Relaxed surfaces of AlLiF4 (P21/c)

Miller indices refer to the conventional cell with roughly a = 5.3 Å, b = 4.5 Å, c = 5.2 Å, beta = 113.2°. A slab's termination, or an adsorbate's site, needn't be the most stable one. Unless it was free, the lattice is the bulk crystal's, which may come from another functional.

A (11-1) slab (8 Al, 32 F and 8 Li atoms), relaxed in r2SCAN+rVV10:
48
Lattice="5.8119 0 0 -2.8371 6.2718 0 0 0 26.0707" pbc="T T F"
F 3.158 2.897 7.008
F -0.103 3.223 7.151
Li 1.563 3.128 7.853
F 1.709 5.211 8.02
F 1.272 1.098 8.093
Al 4.364 3.126 8.218
F -1.555 5.006 8.201
Li 2.911 0.043 8.42
F 4.571 1.267 8.454
Al -2.815 6.254 8.47
F 3.086 3.151 9.46
F -0.159 3.273 9.614
F -2.737 6.15 10.223
F 2.698 0.066 10.316
F 1.278 1.857 11.345
Al -0.016 3.175 11.399
Li 2.892 3.166 11.362
F 1.294 4.344 11.417
Al 1.427 0.035 11.535
F 4.492 2.003 11.492
Li 4.312 0.051 11.582
F -1.302 4.484 11.598
F 0.112 0.029 12.68
F 2.722 0.168 12.802
F 0.115 3.079 13.268
F 2.725 3.219 13.391
Al 1.41 3.212 14.536
Li 4.337 3.196 14.489
F 1.302 5.035 14.472
F 4.157 1.244 14.579
Al 2.853 0.072 14.672
Li 5.757 0.081 14.708
F 1.559 1.39 14.726
F -1.294 5.175 14.654
F 0.139 3.181 15.754
F 2.737 3.369 15.847
F 0.159 6.246 16.457
F 5.563 0.096 16.611
F 4.078 1.981 17.617
Al 2.815 3.265 17.601
Li -0.074 3.204 17.651
Al 4.285 0.121 17.852
F 1.555 4.513 17.869
F 1.565 2.149 17.977
F -1.709 4.308 18.051
Li 1.274 0.119 18.218
F 2.94 0.025 18.919
F 5.491 0.35 19.063

A (10-1) slab (6 Al, 24 F and 6 Li atoms), relaxed in r2SCAN+rVV10:
36
Lattice="4.4609 0 0 0 5.8119 0 0 0 26.7702" pbc="T T F"
F 1.764 0.142 6.89
F 1.315 2.639 7.028
Li 1.873 4.269 7.667
Al 2.161 1.442 7.927
F 3.217 2.693 8.52
F 3.279 0.181 8.717
F 0.802 4.536 9.227
F 1.04 1.298 9.304
Li 4.435 2.92 10.037
Al 4.431 0.011 10.091
F 3.635 1.335 10.924
F 3.428 4.518 10.904
F 1.405 3.088 11.434
F 1.19 5.686 11.462
Li 2.207 1.491 12.286
Al 2.207 4.392 12.282
F 3.214 3.102 13.118
F 3.016 5.7 13.118
F 0.786 1.668 13.653
F 0.984 4.266 13.652
Li 4.437 0.065 14.485
Al 4.437 2.976 14.489
F 3.421 1.683 15.308
F 3.636 4.28 15.337
F 1.405 0.221 15.846
F 1.198 2.85 15.866
Al 2.2 1.546 16.679
Li 2.204 4.448 16.734
F 3.271 0.258 17.466
F 3.033 2.832 17.543
F 1.048 1.375 18.053
F 0.986 4.675 18.251
Al 4.392 0.114 18.843
Li 4.104 3.099 19.104
F 3.546 4.729 19.742
F 3.994 1.415 19.88

A (010) slab (6 Al, 24 F and 6 Li atoms), relaxed in r2SCAN+rVV10:
36
Lattice="5.2425 0 0 -2.0973 4.8873 0 0 0 27.2103" pbc="T T F"
F -0.832 4.237 7.039
F 2.9 1.352 7.064
Li 4.011 2.62 7.876
Al 2.505 0.006 8.03
F 0.691 3.295 8.669
F 4.042 0.558 8.977
F 1.423 0.656 9.29
F 3.208 3.314 9.497
Al 5.204 0.011 10.247
Li 1.565 2.457 10.255
F -0.045 1.581 11.025
F 1.689 4.261 11.234
F -0.932 4.29 11.512
F 2.586 1.574 11.701
Al 2.595 0.012 12.491
Li 4.168 2.46 12.478
F 0.508 3.336 13.278
F 4.027 0.639 13.464
F 1.406 0.639 13.747
F 3.129 3.336 13.932
Al 5.217 0.012 14.719
Li 1.546 2.46 14.732
F -0.035 1.574 15.51
F 1.69 4.29 15.698
F -0.933 4.261 15.977
F 2.577 1.581 16.186
Al 2.582 0.011 16.963
Li 4.186 2.457 16.955
F 0.587 3.314 17.714
F 4.044 0.656 17.92
F 1.421 0.558 18.233
F 3.313 3.295 18.541
Al 5.126 0.006 19.18
Li 1.39 2.62 19.334
F 0.279 1.352 20.147
F 1.789 4.237 20.172

A (100) slab (6 Al, 24 F and 6 Li atoms), relaxed in r2SCAN+rVV10:
36
Lattice="4.4609 0 0 0 5.2425 0 0 0 28.7218" pbc="T T F"
Li 2.364 4.124 7.365
F 2.938 0.5 7.874
F 3.696 3.146 7.891
F 1.203 4.361 8.833
F 1.044 1.774 8.865
Al 2.221 0.546 9.47
Al 0.002 3.109 9.465
F 3.251 1.913 10.107
F 3.44 4.537 10.074
F 1.429 0.522 11.032
F 0.79 3.155 11.033
Li 2.215 2.098 11.925
Li 4.448 4.718 11.907
F 3.653 1.051 12.803
F 3.02 3.672 12.803
F 1.223 2.258 13.728
F 0.989 4.879 13.727
Al 4.452 1.046 14.361
Al 2.221 3.671 14.361
F 3.454 2.459 14.994
F 3.22 5.08 14.994
F 0.79 1.045 15.919
F 1.422 3.667 15.919
Li 4.445 2.62 16.797
Li 2.217 5.242 16.815
F 3.02 1.562 17.688
F 3.66 4.196 17.69
F 1.21 0.18 18.647
F 1.02 2.804 18.615
Al 2.232 1.608 19.257
Al 4.451 4.171 19.252
F 3.434 0.356 19.888
F 3.274 2.944 19.857
F 1.466 1.572 20.83
F 0.708 4.218 20.848
Li 0.134 0.593 21.357

A (010) slab (12 Al, 48 F and 12 Li atoms), relaxed in r2SCAN+rVV10:
72
Lattice="5.2425 0 0 1.048 9.7746 0 0 0 27.6753" pbc="T T F"
F 2.67 4.391 7.062
F 0.726 6.333 7.07
F 2.85 1.519 7.209
F 2.013 9.424 7.297
Li 6.043 8.092 7.676
Li 3.715 3.034 7.804
Al 1.258 4.929 7.797
F 5.498 3.581 7.886
F 4.235 8.412 7.897
Al 2.423 0.143 8.088
F 3.934 0.569 9.245
F 1.854 5.475 9.326
F 4.472 5.505 9.447
F 1.431 0.608 9.52
F 3.04 3.293 9.623
F 1.044 8.185 9.636
Al 6.2 9.749 10.432
Al 3.184 4.868 10.45
Li 4.913 7.052 10.483
Li 1.688 2.321 10.677
F 5.22 1.527 11.249
F 3.158 6.386 11.332
F 4.829 9.047 11.445
F 1.767 4.16 11.492
F 4.38 4.156 11.678
F 2.199 9.098 11.704
F 2.628 1.467 11.981
F 5.799 6.343 11.952
Li 4.204 2.334 12.748
Al 0.54 4.767 12.713
Li 2.104 7.221 12.731
Al 3.642 9.646 12.711
F 0.537 3.199 13.497
F 3.657 8.091 13.498
F 4.035 0.492 13.701
F 1.937 5.383 13.742
F 4.558 5.383 13.933
F 1.414 0.492 13.975
F 3.158 3.199 14.178
F 1.036 8.091 14.177
Li 1.582 2.334 14.927
Li 4.725 7.221 14.944
Al 3.161 4.767 14.962
Al 6.263 9.646 14.964
F 5.249 1.467 15.694
F 3.178 6.343 15.723
F 1.759 4.156 15.997
F 4.821 9.098 15.971
F 4.389 4.16 16.183
F 2.208 9.047 16.231
F 5.779 6.386 16.343
F 2.599 1.527 16.426
Li 4.309 2.321 16.999
Al 0.563 4.868 17.225
Li 2.292 7.052 17.192
Al 3.578 9.749 17.243
F 3.665 8.185 18.039
F 0.419 3.293 18.053
F 4.052 0.608 18.155
F 1.851 5.505 18.228
F 4.475 5.475 18.349
F 1.313 0.569 18.43
Al 5.044 0.143 19.587
F 2.877 3.581 19.789
F 1.614 8.412 19.778
Li 1.094 3.034 19.871
Al 3.879 4.929 19.879
Li 3.422 8.092 20
F 4.635 9.424 20.378
F 0.229 1.519 20.466
F 5.291 4.391 20.613
F 3.348 6.333 20.605
